Relaxed structures: La3CuO6

The outermost plane of O on both faces of a (110) film of La3CuO6 was replaced by S or Se. The film has 30 atoms in its cell. They relaxed, at the in-plane lattice that an earlier step gave it.

A (110) film of La3CuO6, about 10 Å thick (on the ordered crystal's own axes), relaxed in PBEsol:
30
Lattice="6.7844 0 0 -0.9365 6.7582 0 0 0 21.6542" pbc="T T F"
O 2.07 3.756 6.765
O 0.523 0.028 6.973
La 2.233 1.536 7.382
O 4.555 3.088 7.413
Cu 3.422 4.54 7.709
La -0.014 4.572 7.702
O 2.374 6.083 7.941
La 5.493 0.915 8.031
O 0.455 2.294 8.514
O 4.636 5.341 8.876
O 3.075 1.6 9.711
O 0.487 4.686 9.98
O 5.488 1 10.456
La 2.283 6.046 10.454
La 0.937 2.4 10.827
Cu 4.329 2.4 10.827
O 3.17 3.8 11.198
La 5.438 5.512 11.2
O 1.386 0.114 11.675
O 5.583 3.2 11.943
O 3.085 6.217 12.778
O 1.418 2.506 13.14
La 3.164 3.885 13.623
O 5.347 5.475 13.713
Cu 5.236 0.26 13.945
La 1.887 0.228 13.952
O 4.103 1.712 14.241
La -0.36 3.264 14.272
O 1.35 4.771 14.681
O 6.588 1.044 14.89

A (110) film of La3CuO6, about 10 Å thick (on the ordered crystal's own axes), with S for the outermost O, relaxed in PBEsol:
30
Lattice="6.7844 0 0 -0.9365 6.7582 0 0 0 21.1259" pbc="T T F"
S 2.177 3.906 5.728
O 0.452 0.004 6.765
La 2.193 1.393 7.085
O 4.557 3.12 7.184
Cu 3.441 4.589 7.369
La -0.179 4.556 7.477
O 2.328 6.062 7.63
La 5.455 0.96 7.813
O 0.497 2.33 8.197
O 4.575 5.386 8.695
O 3.108 1.555 9.409
O 0.453 4.672 9.722
La 2.282 5.998 10.15
O 5.551 1.057 10.197
La 0.937 2.4 10.563
Cu 4.329 2.4 10.563
O 3.107 3.743 10.929
La 5.44 5.56 10.976
O 1.42 0.128 11.403
O 5.55 3.245 11.717
O 3.146 6.172 12.43
O 1.376 2.47 12.929
La 3.203 3.84 13.312
O 5.393 5.496 13.496
La 2.053 0.244 13.649
Cu 5.217 0.211 13.757
O 4.1 1.68 13.942
La -0.32 3.407 14.041
O 1.422 4.796 14.361
S 6.481 0.894 15.398

A (110) film of La3CuO6, about 10 Å thick (on the ordered crystal's own axes), with Se for the outermost O, relaxed in PBEsol:
30
Lattice="6.7844 0 0 -0.9365 6.7582 0 0 0 21.1259" pbc="T T F"
Se 2.194 3.939 5.533
O 0.441 -0.001 6.772
La 2.187 1.372 7.08
O 4.544 3.119 7.177
Cu 3.443 4.594 7.36
La -0.206 4.556 7.487
O 2.312 6.047 7.618
La 5.449 0.966 7.82
O 0.502 2.337 8.184
O 4.571 5.395 8.71
O 3.112 1.545 9.398
O 0.447 4.668 9.726
La 2.281 5.989 10.142
O 5.563 1.066 10.197
La 0.937 2.4 10.563
Cu 4.329 2.4 10.563
O 3.094 3.733 10.929
La 5.44 5.569 10.984
O 1.426 0.132 11.4
O 5.545 3.255 11.728
O 3.15 6.163 12.416
O 1.371 2.463 12.942
La 3.208 3.834 13.306
O 5.409 5.511 13.508
La 2.079 0.244 13.639
Cu 5.214 0.206 13.766
O 4.113 1.681 13.949
La -0.314 3.428 14.046
O 1.432 4.801 14.354
Se 6.464 0.86 15.593
